Relaxed structures from a DFT study of interstitial H near the interface of Si3N4 on Si(001)

They can include metastable forms and reference structures, such as a clean host or a free molecule. Learned potentials proposed many of the starting structures, and made any amorphous part.

A periodic cell (H19N72Si163, charge -1), relaxed in HSE06:
254
Lattice="11.5491 0 0 0 11.5491 0 0.5542 0.4135 28.1478" pbc="T T T"
N 6.869 3.53 0.026
Si 6.553 8.939 0.017
N 11.411 5.005 0.099
N 6.546 10.626 0.106
H 0.103 5.975 0.254
N 4.045 3.937 0.456
N 4.156 0.217 0.561
Si 9.707 0.449 0.785
Si 9.924 4.554 0.972
Si 9.711 8.467 0.953
Si 2.491 3.459 1.133
Si 5.645 3.802 1.204
Si 2.55 11.517 1.227
Si 2.827 7.728 1.34
Si 5.644 11.409 1.396
Si 5.218 7.835 1.549
Si 9.966 2.367 2.202
Si 2.136 5.664 2.338
Si 9.777 6.393 2.363
Si 5.894 5.81 2.502
Si 9.637 10.205 2.469
Si 5.995 1.917 2.562
Si 2.178 9.645 2.578
Si 2.276 1.808 2.693
Si 5.726 9.683 2.923
Si 8.04 2.17 3.712
Si 0.195 6.068 3.69
Si 0.208 2.164 3.768
Si 7.883 6.06 3.764
Si 0.109 9.895 3.755
Si 3.976 5.783 3.881
Si 7.835 9.861 3.946
Si 4.154 1.942 4.045
Si 3.853 9.75 4.218
Si 0.193 4.123 5.097
Si 7.941 4.09 5.107
Si 0.181 7.941 5.131
Si 0.181 0.244 5.171
Si 7.908 0.285 5.215
Si 7.866 7.899 5.233
Si 4.058 3.94 5.294
Si 3.963 7.714 5.311
Si 4.02 0.141 5.487
Si 9.843 4.079 6.506
Si 9.825 7.881 6.544
Si 9.834 0.208 6.578
Si 6.033 4.049 6.551
Si 2.074 4.051 6.553
Si 2.034 7.869 6.606
Si 5.945 7.859 6.592
Si 2.024 0.227 6.673
Si 6.029 0.208 6.674
Si 9.835 2.173 7.904
Si 5.985 5.951 7.949
Si 9.832 5.971 7.926
Si 9.838 9.806 7.926
Si 2.053 2.175 7.977
Si 5.995 2.168 7.973
Si 2.069 5.954 7.951
Si 2.084 9.797 7.961
Si 5.992 9.781 7.963
Si 4.024 2.181 9.284
Si 7.934 2.179 9.302
Si 11.705 2.179 9.345
Si 4.026 5.984 9.276
Si 7.908 5.978 9.299
Si 11.729 5.958 9.334
Si 0.188 9.773 9.342
Si 4.036 9.809 9.292
Si 7.922 9.795 9.306
Si 4.027 0.217 10.591
Si 7.897 0.224 10.602
Si 11.725 0.203 10.62
Si 4.02 4.096 10.671
Si 7.91 4.09 10.698
Si 11.744 4.088 10.742
Si 0.217 7.848 10.742
Si 4.043 7.883 10.68
Si 7.932 7.882 10.683
Si 5.952 0.294 11.932
Si 2.11 0.231 11.952
Si 5.948 4.137 12.017
Si 5.99 7.928 12.016
Si 9.806 11.701 11.964
Si 2.142 4.115 12.1
Si 9.821 4.097 12.085
Si 2.159 7.844 12.125
Si 9.829 7.804 12.089
Si 2.139 2.129 13.35
Si 9.804 2.086 13.27
Si 5.853 2.203 13.335
Si 9.799 9.776 13.339
Si 2.092 9.879 13.322
Si 5.979 9.931 13.27
Si 5.991 6.034 13.425
Si 9.872 5.941 13.588
Si 2.258 5.956 13.62
Si 7.842 2.056 14.526
Si 11.724 2.041 14.601
Si 4.049 10.095 14.586
Si 7.866 9.771 14.67
Si 11.713 9.775 14.692
Si 3.976 2.28 14.832
Si 7.855 5.879 14.87
Si 11.841 5.899 14.985
Si 4.254 5.971 15.021
Si 4.141 8.245 15.919
Si 7.841 11.752 15.922
Si 11.631 11.715 15.999
Si 7.851 3.783 16.066
Si 11.78 3.781 16.136
Si 7.768 7.886 16.124
Si 3.972 0.344 16.15
Si 11.854 7.963 16.218
Si 3.86 3.894 16.621
H 2.723 4.944 16.73
H 9.638 9.8 17.125
Si 9.687 0.694 17.279
Si 9.8 3.171 17.258
Si 9.751 8.304 17.272
Si 5.891 8.549 17.445
Si 2.367 8.645 17.37
Si 1.942 11.73 17.423
Si 6.006 11.724 17.376
Si 6.123 3.243 17.624
Si 1.837 3.119 17.802
N 6.074 10.149 18.157
N 2.098 10.188 18.26
N 1.48 1.491 18.549
N 6.266 1.565 18.45
N 2.766 7.406 18.533
N 5.638 7.389 18.725
H 6.363 6.681 18.773
N 9.801 3.974 18.87
N 6.649 4.328 18.944
H 11.586 7.146 18.854
H 6.821 10.113 18.858
N 1.343 4.413 18.972
N 4.024 5.085 19.429
Si 4.171 6.818 19.391
N 11.116 9.867 19.429
Si 9.902 11.124 19.398
Si 1.35 7.295 19.512
Si 9.816 8.68 19.586
Si 8.225 4.046 19.663
Si 11.33 4.181 19.762
Si 1.229 10.105 19.786
Si 0.691 1.271 20.108
N 8.723 10.022 20.08
Si 6.404 1.688 20.201
Si 5.375 4.289 20.181
Si 2.475 4.859 20.241
N 10.588 0.771 20.353
N 1.604 8.683 20.541
H 9.978 1.548 20.579
N 7.81 2.613 20.62
N 5.096 2.697 20.702
N 0.441 2.844 20.678
N 1.738 6.293 20.793
N 1.556 11.466 20.849
H 3.983 10.204 20.889
N 9.306 7.738 20.977
H 6.134 8.674 21.014
N 8.391 5.034 21.081
N 4.142 7.148 21.174
N 10.949 5.029 21.268
N 5.983 0.554 21.495
Si 2.558 7.682 21.514
H 6.51 5.782 21.595
Si 8.351 9.192 21.575
N 5.779 5.087 21.662
Si 9.601 6.125 21.672
N 6.625 9.212 21.726
N 3.085 4.351 21.803
N 3.989 10.382 21.893
Si 11.228 3.461 22.05
Si 8.285 3.582 21.992
Si 4.874 1.777 22.144
Si 4.274 5.679 22.193
Si 2.644 11.446 22.231
Si 5.702 10.565 22.278
N 3.16 1.552 22.356
N 9.761 2.762 22.391
H 11.595 8.697 22.435
Si 2.493 3.086 22.822
H 11.016 11.56 22.799
N 11.306 7.942 23.043
N 2.404 8.057 23.103
N 0.811 3.033 23.22
N 8.969 9.528 23.21
N 9.278 6.406 23.407
N 7.981 3.8 23.709
N 5.431 2.01 23.807
Si 9.813 8.072 23.807
N 2.095 10.824 23.812
N 10.886 11.518 23.808
N 8.216 0.931 23.861
Si 9.09 2.406 23.908
N 4.213 5.925 23.902
Si 1.101 7.41 23.929
N 6.053 10.803 23.992
N 1.359 5.771 24.098
H 4.423 7.911 24.239
Si 9.225 11.066 24.165
Si 2.659 9.232 24.301
Si 6.58 0.862 24.433
N 3.073 3.503 24.365
H 0.6 5.253 24.526
Si 8.387 5.317 24.468
Si 2.828 5.178 24.735
N 4.29 8.811 24.689
Si 11.979 2.731 24.839
Si 0.795 11.528 24.766
N 7.035 6.283 24.883
Si 5.486 5.623 25.004
N 10.27 2.509 25.071
Si 4.46 2.773 25.055
N 1.396 8.422 25.315
Si 5.552 9.757 25.275
N 1.287 1.472 25.533
N 10.092 8.39 25.535
N 5.226 4.122 25.776
N 8.8 10.821 25.842
N 11.942 4.068 25.907
N 9.116 4.889 26.003
N 11.885 10.705 26.139
N 6.572 0.991 26.176
Si 10.3 3.72 26.247
Si 11.654 9.03 26.243
N 3.923 1.709 26.304
N 6.977 8.824 26.274
Si 8.815 9.211 26.339
Si 6.761 7.059 26.433
N 2.812 5.318 26.478
N 4.754 10.559 26.519
N 5.186 6.5 26.553
Si 2.307 1.702 26.933
Si 5.038 0.615 26.99
H 4.027 10.026 26.973
Si 7.997 11.922 27.017
Si 4.438 5.045 27.056
Si 1.42 4.556 27.156
H 10.231 3.249 27.631
Si 8.585 5.084 27.67
N 7.779 6.577 27.685
Si 11.993 11.066 27.814
N 9.028 1.308 27.891
N 2.07 3.168 27.933
N 8.836 8.989 28.049
N 11.595 9.243 28.012
N 2.032 11.873 27.992
H 7.759 2.977 28.117
H 8.372 7.312 28.058
H 3.001 8.329 28.059

A periodic cell (H19N72Si163, charge +1), relaxed in HSE06:
254
Lattice="11.5491 0 0 0 11.5491 0 0.5542 0.4135 28.1478" pbc="T T T"
N 6.864 3.531 0.032
Si 6.553 8.944 0.029
N 11.411 5.009 0.104
N 6.546 10.632 0.117
H 0.088 5.985 0.246
N 4.039 3.945 0.462
N 4.151 0.222 0.57
Si 9.705 0.454 0.791
Si 9.924 4.552 0.976
Si 9.712 8.471 0.958
Si 2.486 3.463 1.137
Si 5.639 3.803 1.208
Si 2.545 11.521 1.232
Si 2.815 7.728 1.337
Si 5.638 11.411 1.405
Si 5.207 7.836 1.549
Si 9.961 2.368 2.207
Si 2.124 5.664 2.334
Si 9.77 6.393 2.363
Si 5.883 5.811 2.501
Si 9.628 10.208 2.473
Si 5.985 1.918 2.567
Si 2.165 9.643 2.576
Si 2.266 1.81 2.698
Si 5.711 9.681 2.926
Si 8.03 2.168 3.71
Si 0.184 6.063 3.687
Si 0.196 2.158 3.774
Si 7.872 6.059 3.758
Si 0.096 9.892 3.756
Si 3.963 5.779 3.875
Si 7.822 9.857 3.943
Si 4.143 1.938 4.047
Si 3.837 9.745 4.218
Si 0.176 4.12 5.094
Si 7.924 4.088 5.1
Si 0.164 7.935 5.126
Si 0.16 0.235 5.177
Si 7.888 0.282 5.209
Si 7.849 7.894 5.227
Si 4.042 3.937 5.289
Si 3.945 7.706 5.304
Si 4 0.134 5.486
Si 2.056 4.044 6.546
Si 6.016 4.044 6.543
Si 9.822 4.074 6.498
Si 9.806 7.871 6.535
Si 9.804 0.197 6.579
Si 2.016 7.859 6.597
Si 5.926 7.851 6.582
Si 2.004 0.217 6.672
Si 6.01 0.2 6.67
Si 9.805 2.168 7.894
Si 2.046 5.945 7.941
Si 5.964 5.945 7.941
Si 9.807 5.963 7.919
Si 9.8 9.787 7.921
Si 2.03 2.169 7.968
Si 5.973 2.162 7.962
Si 2.059 9.783 7.954
Si 5.968 9.77 7.954
Si 4.001 2.17 9.271
Si 7.906 2.169 9.294
Si 11.676 2.17 9.327
Si 11.704 5.949 9.32
Si 4.002 5.974 9.262
Si 7.881 5.965 9.294
Si 4.013 9.797 9.28
Si 7.885 9.763 9.311
Si 11.703 9.769 9.323
Si 4.01 0.205 10.575
Si 7.891 0.204 10.577
Si 11.701 0.196 10.599
Si 3.992 4.087 10.653
Si 7.88 4.082 10.694
Si 11.703 4.076 10.722
Si 7.88 7.846 10.707
Si 11.704 7.845 10.714
Si 4.008 7.869 10.668
Si 2.089 0.231 11.925
Si 5.949 0.249 11.892
Si 9.79 11.684 11.947
Si 5.908 4.099 12.011
Si 2.105 4.094 12.066
Si 9.79 4.08 12.079
Si 9.788 7.794 12.095
Si 2.101 7.888 12.073
Si 5.922 7.887 12.052
Si 2.115 2.12 13.332
Si 5.9 2.145 13.293
Si 9.8 2.066 13.251
Si 9.785 9.771 13.332
Si 2.052 9.897 13.312
Si 5.98 9.912 13.264
Si 2.067 5.977 13.526
Si 5.942 5.959 13.482
Si 9.796 5.921 13.583
Si 7.857 2.02 14.525
Si 4.034 10.132 14.531
Si 11.711 2.027 14.588
Si 4.019 2.187 14.735
Si 7.862 9.748 14.666
Si 11.69 9.787 14.696
Si 4.021 6.262 14.85
Si 7.812 5.853 14.924
Si 11.749 5.935 14.992
Si 7.856 11.72 15.921
Si 4.117 8.373 15.973
Si 11.626 11.724 16.007
Si 7.865 3.733 16.074
Si 11.714 3.787 16.095
H 4.02 5.111 16.099
Si 7.778 7.878 16.134
Si 4.009 0.323 16.181
Si 11.825 7.994 16.232
Si 3.987 3.456 16.718
H 9.609 9.812 17.124
Si 9.685 0.675 17.293
Si 9.793 3.149 17.293
Si 9.739 8.322 17.309
Si 2.327 8.68 17.395
Si 6.059 11.677 17.41
Si 1.95 11.768 17.411
Si 5.923 8.524 17.46
Si 6.238 3.129 17.689
Si 1.738 3.231 17.775
N 6.098 10.111 18.187
N 2.084 10.234 18.258
N 6.351 1.498 18.492
N 1.554 1.592 18.502
N 2.756 7.409 18.511
H 6.352 6.624 18.747
N 5.627 7.333 18.681
N 9.8 3.983 18.878
N 6.655 4.297 18.945
N 1.328 4.483 18.945
H 11.583 7.171 18.867
H 6.816 10.074 18.92
N 4.013 5.063 19.403
Si 4.161 6.803 19.384
N 11.121 9.877 19.443
Si 9.916 11.139 19.417
Si 1.351 7.312 19.521
Si 9.813 8.704 19.622
Si 8.231 4.052 19.693
Si 11.32 4.225 19.774
Si 1.233 10.133 19.8
Si 0.744 1.333 20.088
N 8.737 10.057 20.117
Si 5.361 4.268 20.182
N 10.639 0.838 20.273
Si 6.44 1.666 20.253
Si 2.473 4.869 20.255
H 10.024 1.607 20.515
N 1.636 8.706 20.527
N 7.829 2.619 20.641
N 5.106 2.671 20.692
N 0.486 2.901 20.668
N 1.746 6.31 20.794
N 1.582 11.511 20.819
H 4.011 10.251 20.88
N 9.294 7.751 20.986
N 8.395 5.045 21.094
H 6.113 8.624 21.093
N 4.151 7.147 21.154
N 10.95 5.054 21.272
N 6.003 0.548 21.524
Si 2.576 7.702 21.518
N 5.777 5.083 21.642
H 6.53 5.754 21.58
Si 8.349 9.204 21.607
Si 9.601 6.147 21.694
N 6.625 9.213 21.745
N 3.099 4.355 21.797
N 3.995 10.394 21.889
Si 8.305 3.592 22.015
Si 11.248 3.481 22.059
Si 4.884 1.776 22.163
Si 4.287 5.685 22.199
Si 2.655 11.461 22.238
Si 5.705 10.561 22.309
N 3.169 1.563 22.357
N 9.784 2.772 22.392
H 11.596 8.747 22.494
Si 2.508 3.096 22.834
H 11.02 11.568 22.808
N 11.306 7.945 23.039
N 2.41 8.069 23.102
N 0.827 3.039 23.219
N 8.977 9.536 23.226
N 9.286 6.414 23.421
N 7.999 3.804 23.718
N 5.441 2.02 23.815
Si 9.821 8.079 23.829
N 2.093 10.831 23.802
N 10.89 11.526 23.816
N 8.225 0.939 23.866
Si 9.109 2.406 23.917
N 4.226 5.935 23.901
Si 1.107 7.415 23.928
N 6.058 10.81 24.012
N 1.37 5.776 24.089
Si 9.231 11.075 24.184
H 4.427 7.916 24.252
Si 2.663 9.241 24.308
Si 6.589 0.87 24.448
N 3.088 3.517 24.367
H 0.617 5.263 24.538
Si 8.396 5.322 24.488
Si 2.837 5.19 24.742
N 4.295 8.824 24.686
Si 11.991 2.742 24.844
Si 0.8 11.539 24.773
N 7.044 6.289 24.891
Si 5.495 5.633 25.014
N 10.285 2.516 25.077
Si 4.469 2.783 25.069
N 1.398 8.431 25.31
Si 5.556 9.76 25.295
N 1.299 1.481 25.531
N 10.097 8.399 25.547
N 5.231 4.134 25.784
N 11.953 4.084 25.901
N 8.804 10.829 25.854
N 9.122 4.889 26.016
N 11.894 10.712 26.143
N 6.574 0.999 26.188
N 3.928 1.717 26.31
Si 10.313 3.726 26.256
N 6.979 8.831 26.282
Si 11.66 9.038 26.252
Si 6.766 7.066 26.444
Si 8.817 9.22 26.352
N 2.816 5.331 26.48
N 4.751 10.565 26.53
N 5.189 6.512 26.556
Si 2.311 1.71 26.939
Si 5.038 0.621 27
H 4.029 10.031 26.991
Si 7.998 11.93 27.032
Si 4.44 5.056 27.064
Si 1.423 4.567 27.159
H 10.262 3.25 27.64
Si 8.583 5.084 27.682
N 7.783 6.58 27.695
Si 11.994 11.073 27.82
N 9.028 1.321 27.898
N 2.07 3.177 27.934
N 11.596 9.25 28.017
N 2.031 11.883 27.996
H 7.755 2.978 28.123
H 8.376 7.314 28.071
H 2.99 8.33 28.056
N 8.835 8.994 28.058
